Relaxed structures: P-31m Ta2N(10-10) on P3121 GaPO4(10-10)

2 cells of Ta2N(10-10) on 1 of GaPO4(10-10), with [0001] along [1-210]; the film is strained by +4.5% and −1.6% in the plane and −0.6% along its normal. The learned potential PET-MAD placed the film on the substrate, for up to three pairs of terminations. DFT then relaxed up to 6 Å on each side of the interface, with the rest of the substrate held and the rest of the film rigid, and the same atoms of each slab alone.

The strained slab of P-31m Ta2N(10-10) alone (18 N and 36 Ta atoms), relaxed in r2SCAN+rVV10:
54
Lattice="4.8423 0 0 0 11.0317 0 0 0 25.6" pbc="T T F"
N 2.455 0.833 6.817
N 2.455 6.349 6.817
Ta 3.491 2.586 6.918
Ta 1.42 4.594 6.919
Ta 3.491 8.102 6.918
Ta 1.42 10.11 6.919
Ta 1.199 1.761 8.229
N 0.034 3.591 8.185
Ta 3.711 5.42 8.23
Ta 1.199 7.277 8.229
N 0.034 9.107 8.185
Ta 3.711 10.936 8.23
N 2.455 0.833 9.77
Ta 3.674 2.692 9.76
Ta 1.236 4.489 9.76
N 2.455 6.349 9.77
Ta 3.674 8.208 9.76
Ta 1.236 10.005 9.76
Ta 1.239 1.734 11.289
N 2.455 3.59 11.306
Ta 3.672 5.447 11.289
Ta 1.239 7.25 11.289
N 2.455 9.106 11.306
Ta 3.672 10.962 11.29
N 0.037 0.83 12.799
Ta 3.689 2.676 12.801
Ta 1.221 4.506 12.802
N 0.037 6.346 12.799
Ta 3.689 8.191 12.801
Ta 1.221 10.022 12.802
Ta 1.243 1.741 14.314
N 2.456 3.591 14.305
Ta 3.67 5.437 14.317
Ta 1.243 7.257 14.314
N 2.456 9.107 14.305
Ta 3.67 10.953 14.317
N 2.456 0.832 15.849
Ta 3.678 2.688 15.817
Ta 1.23 4.494 15.816
N 2.456 6.348 15.849
Ta 3.678 8.204 15.817
Ta 1.23 10.01 15.816
Ta 1.209 1.779 17.355
N 0.034 3.586 17.424
Ta 3.7 5.394 17.357
Ta 1.209 7.295 17.355
N 0.034 9.102 17.424
Ta 3.7 10.91 17.357
Ta 3.451 2.603 18.707
Ta 1.46 4.571 18.702
Ta 3.451 8.119 18.707
Ta 1.46 10.087 18.702
N 2.452 0.832 18.849
N 2.452 6.348 18.849
